Relaxed structures from a DFT study of interstitial O in amorphous In-Ga-Zn oxide (In:Ga:Zn = 3:2:1)

They can include metastable forms and reference structures, such as a clean host or a free molecule. Learned potentials proposed many of the starting structures, and made any amorphous part.

A periodic cell (Ga24In36O103Zn12, charge -2), relaxed in r2SCAN:
175
Lattice="12.9798 0 0 0 12.9798 0 0 0 12.9798" pbc="T T T"
O 2.373 3.317 0.023
Ga 0.257 7.581 0.023
O 1.925 6.841 0.065
In 1.6 10.957 0.083
O 3.677 11.227 0.204
O 4.508 5.009 0.33
Ga 10.081 1.118 0.546
In 8.103 3.298 0.49
In 8.304 7.612 0.49
O 0.441 9.317 0.642
In 11.001 5.066 0.655
O 8.228 1.107 0.765
In 4.532 2.949 0.77
O 4.339 8.573 0.842
O 8.997 5.543 1.026
Zn 4.037 0.045 1.131
O 10.174 2.925 1.138
O 11.242 12.794 1.07
Ga 0.942 3.679 1.158
O 12.112 6.817 1.21
In 9.919 10.903 1.354
Ga 5.781 5.785 1.53
In 0.261 0.453 1.628
Zn 2.918 7.507 1.603
Ga 4.705 10.138 1.712
O 9.466 8.743 1.83
O 2.435 0.893 1.869
O 6.832 4.183 2.013
O 0.945 11.504 2.023
O 5.467 1.538 2.124
O 12.959 2.414 2.096
O 5.334 11.898 2.122
In 7.106 0.196 2.337
O 1.594 4.896 2.438
O 4.323 6.375 2.627
O 7.02 6.819 2.612
In 0.045 9.485 2.713
O 8.426 11.594 2.685
O 4.071 3.531 2.813
O 11.445 4.858 2.872
O 1.574 7.825 2.986
O 3.27 10.226 2.967
O 11.196 10.541 2.951
In 8.398 5.286 3.114
In 0.072 6.242 3.059
O 5.927 9.57 3.138
In 11.155 2.836 3.199
Ga 3.227 5.05 3.346
O 10.322 0.972 3.53
In 3.296 1.72 3.528
Zn 6.172 2.9 3.518
Ga 10.124 8.296 3.536
Ga 1.534 11.812 3.789
In 5.709 7.665 3.947
O 11.948 7.993 3.866
O 0.022 0.005 4.071
O 7.404 1.351 4.184
In 7.617 10.332 4.186
In 4.558 11.398 4.167
O 9.335 3.795 4.279
O 9.511 6.654 4.309
In 10.974 12.001 4.42
O 0.922 10.262 4.5
O 2.933 12.762 4.495
In 2.558 8.959 4.625
O 1.785 2.445 4.85
O 9.246 9.29 4.837
Ga 9.122 1.357 4.875
O 6.52 4.275 4.904
Zn 10.895 5.253 4.875
O 4.016 7.563 5.003
O 6.377 11.795 4.97
O 4.705 1.75 5.091
Ga 0.348 1.389 5.249
O 3.172 4.93 5.186
O 12.951 5.597 5.187
O 11.985 2.615 5.296
O 6.665 8.512 5.645
Zn 12.721 7.552 5.717
O 9.445 12.68 5.717
O 3.806 10.342 5.795
Zn 8.508 7.753 6.027
In 6.314 0.546 6.071
In 1.324 4.134 6.123
In 4.933 3.66 6.159
In 8.257 4.088 6.247
O 11.601 11.011 6.152
Zn 3.065 1.097 6.336
O 1.54 7.984 6.264
O 9.256 2.203 6.542
In 3.399 6.58 6.669
O 1.069 0.619 6.849
O 10.505 4.789 6.783
O 7.851 6.076 6.825
O 11.151 7.737 6.839
O 6.459 2.356 7.05
O 3.214 2.932 7.171
Ga 5.876 8.644 7.307
O 4.394 12.945 7.34
In 11.203 2.826 7.35
Ga 4.27 11.09 7.376
In 12.618 12.145 7.543
Ga 9.444 0.157 7.636
In 10.686 9.699 7.569
O 7.546 12.626 7.592
O 4.997 5.203 7.717
O 2.048 5.44 7.729
Zn 1.527 9.237 7.682
O 8.565 9.236 7.666
O 0.317 3.127 7.815
O 4.118 8.18 7.797
O 11.279 0.75 7.925
Ga 10.893 6.23 7.86
O 5.91 10.397 7.919
Ga 6.731 5.764 8.326
O 12.894 10.183 8.29
Ga 7.776 10.92 8.285
O 2.824 10.572 8.422
O 7.868 3.993 8.489
O 9.759 11.468 8.562
Ga 7.255 2.224 8.704
O 6.539 7.639 8.697
Ga 0.983 1.682 8.767
In 3.152 4.04 8.941
Zn 4.37 0.86 9.101
O 12.158 5.929 9.149
Zn 1.009 6.386 9.118
O 8.783 1.261 9.167
O 9.619 6.582 9.172
O 1.607 8.165 9.409
O 0.767 12.788 9.352
O 10.772 3.354 9.503
O 2.699 1.913 9.553
In 8.292 8.232 9.649
O 10.73 8.967 9.691
O 5.925 1.659 9.809
In 3.64 8.42 9.804
Ga 2.153 11.616 9.761
O 7.885 10.311 10.125
In 9.067 4.792 10.155
O 7.177 5.743 10.224
In 12.831 9.499 10.29
Ga 9.796 2.049 10.44
O 1.485 4.888 10.366
O 3.662 12.441 10.387
Zn 10.007 10.794 10.529
O 0.258 2.097 10.573
In 12.449 4.213 10.648
O 4.098 4.179 10.717
Ga 10.784 7.216 10.729
O 4.8 9.624 11.022
In 12.404 0.151 11.148
O 1.642 10.426 11.052
O 11.823 11.195 11.062
O 4.332 6.988 11.199
O 8.754 3.196 11.443
O 12.453 7.756 11.372
In 5.787 5.051 11.511
O 10.741 5.427 11.463
In 2.287 1.685 11.647
O 9.162 7.788 11.557
Ga 4.599 11.373 11.561
O 10.612 1.047 11.697
Zn 6.03 1.243 11.673
Ga 7.468 10.751 11.909
O 6.239 12.154 11.899
In 2.796 5.339 11.965
Ga 5.342 8.203 12.312
O 6.265 3.093 12.447
O 9.192 11.097 12.417
O 1.034 0.098 12.526
O 4.173 1.225 12.498
O 12.757 4.247 12.83
O 6.876 9.252 12.805
O 6.457 6.651 12.933

A periodic cell (Ga24In36O103Zn12, charge -2), relaxed in HSE06:
175
Lattice="12.9798 0 0 0 12.9798 0 0 0 12.9798" pbc="T T T"
O 2.362 3.321 0.022
Ga 0.266 7.596 0.025
O 1.928 6.838 0.055
In 1.594 10.97 0.09
O 3.661 11.241 0.216
O 4.514 5.004 0.333
In 8.335 7.618 0.433
Ga 10.085 1.133 0.533
In 8.092 3.276 0.475
In 11.005 5.072 0.653
O 0.46 9.323 0.66
O 8.234 1.105 0.76
In 4.534 2.954 0.773
O 4.339 8.596 0.855
O 9.022 5.59 1.024
Zn 4.027 0.057 1.146
O 10.153 2.937 1.134
O 11.239 12.811 1.062
Ga 0.934 3.679 1.165
O 12.135 6.803 1.2
In 9.905 10.916 1.356
Ga 5.79 5.779 1.547
In 0.254 0.459 1.628
Zn 2.917 7.5 1.601
Ga 4.677 10.154 1.739
O 9.468 8.747 1.801
O 2.43 0.901 1.897
O 6.865 4.181 2.004
O 0.938 11.522 2.018
O 5.486 1.55 2.105
O 12.948 2.409 2.091
O 5.316 11.906 2.15
In 7.097 0.203 2.319
O 1.591 4.893 2.442
O 4.311 6.362 2.624
O 8.386 11.59 2.646
O 6.991 6.784 2.672
In 0.034 9.491 2.713
O 4.064 3.519 2.812
O 11.462 4.849 2.86
O 11.191 10.57 2.943
O 1.566 7.83 2.986
O 3.257 10.244 2.994
In 8.429 5.306 3.08
In 0.075 6.246 3.051
O 5.907 9.563 3.147
In 11.15 2.84 3.198
Ga 3.226 5.039 3.351
O 10.33 0.98 3.535
In 3.28 1.73 3.549
Zn 6.186 2.892 3.516
Ga 10.11 8.296 3.512
O 11.937 8.003 3.842
Ga 1.534 11.812 3.781
In 5.684 7.668 3.962
O 0.026 0.006 4.087
In 7.595 10.344 4.146
O 7.409 1.321 4.181
In 4.541 11.404 4.192
O 9.336 3.831 4.264
O 9.523 6.661 4.292
In 11.009 12.006 4.433
O 0.913 10.262 4.48
O 2.923 12.762 4.497
In 2.54 8.96 4.634
O 9.198 9.285 4.787
Ga 9.124 1.337 4.872
O 1.78 2.45 4.87
O 6.51 4.224 4.932
Zn 10.899 5.256 4.867
O 3.986 7.557 4.997
O 6.363 11.776 4.983
O 4.695 1.733 5.096
O 3.169 4.925 5.191
O 12.964 5.604 5.172
Ga 0.347 1.392 5.262
O 11.98 2.609 5.29
Zn 12.723 7.559 5.7
O 6.637 8.474 5.663
O 9.479 12.682 5.716
O 3.786 10.342 5.804
Zn 8.488 7.747 5.999
In 6.313 0.53 6.071
In 1.33 4.146 6.123
In 4.939 3.634 6.181
In 8.263 4.09 6.224
O 11.611 11.017 6.171
Zn 3.066 1.086 6.347
O 1.537 7.998 6.275
O 9.256 2.223 6.513
In 3.412 6.574 6.671
O 10.541 4.793 6.785
O 7.862 6.057 6.814
O 11.167 7.745 6.843
O 1.061 0.618 6.858
O 6.438 2.314 7.066
O 3.227 2.927 7.19
In 11.201 2.826 7.335
Ga 5.891 8.624 7.334
O 4.393 12.926 7.349
Ga 4.273 11.073 7.385
Ga 9.456 0.142 7.633
In 10.701 9.699 7.573
In 12.617 12.152 7.559
O 7.566 12.608 7.571
O 5.009 5.202 7.701
O 2.056 5.443 7.733
Zn 1.533 9.231 7.712
O 8.584 9.244 7.651
O 0.319 3.124 7.796
O 4.14 8.146 7.826
O 11.279 0.756 7.907
Ga 10.897 6.238 7.856
O 5.915 10.383 7.918
Ga 6.746 5.749 8.32
O 12.905 10.199 8.31
Ga 7.785 10.911 8.271
O 2.834 10.569 8.44
O 7.876 3.979 8.469
O 9.773 11.463 8.555
Ga 7.261 2.217 8.699
O 6.588 7.624 8.704
Ga 0.982 1.691 8.771
In 3.144 4.041 8.942
Zn 4.369 0.855 9.107
Zn 1.01 6.384 9.133
O 8.795 1.263 9.151
O 12.136 5.998 9.191
O 9.61 6.562 9.155
O 1.627 8.162 9.433
O 0.77 12.798 9.356
O 10.783 3.358 9.498
O 2.693 1.922 9.569
In 8.339 8.244 9.626
O 10.735 8.962 9.671
O 5.937 1.64 9.806
In 3.65 8.4 9.821
Ga 2.149 11.616 9.765
In 9.061 4.787 10.148
O 7.897 10.312 10.111
O 7.162 5.686 10.218
In 12.817 9.521 10.299
Ga 9.801 2.054 10.426
O 1.466 4.884 10.377
O 3.654 12.439 10.399
Zn 10.005 10.803 10.525
O 0.256 2.098 10.572
O 4.088 4.224 10.703
In 12.441 4.205 10.666
Ga 10.822 7.183 10.689
O 4.771 9.623 11.039
O 11.816 11.218 11.047
O 1.61 10.455 11.066
In 12.41 0.159 11.153
O 4.349 6.996 11.221
O 8.761 3.195 11.435
O 12.444 7.797 11.389
In 5.775 5.069 11.524
O 10.746 5.412 11.458
O 9.188 7.764 11.516
Ga 4.584 11.37 11.572
O 10.622 1.06 11.686
Zn 6.01 1.248 11.67
In 2.277 1.693 11.653
Ga 7.468 10.748 11.892
O 6.228 12.136 11.903
In 2.788 5.328 11.973
Ga 5.344 8.208 12.332
O 6.258 3.103 12.444
O 9.186 11.086 12.42
O 1.028 0.118 12.532
O 4.158 1.241 12.508
O 12.743 4.229 12.837
O 6.9 9.229 12.762
O 6.465 6.652 12.962
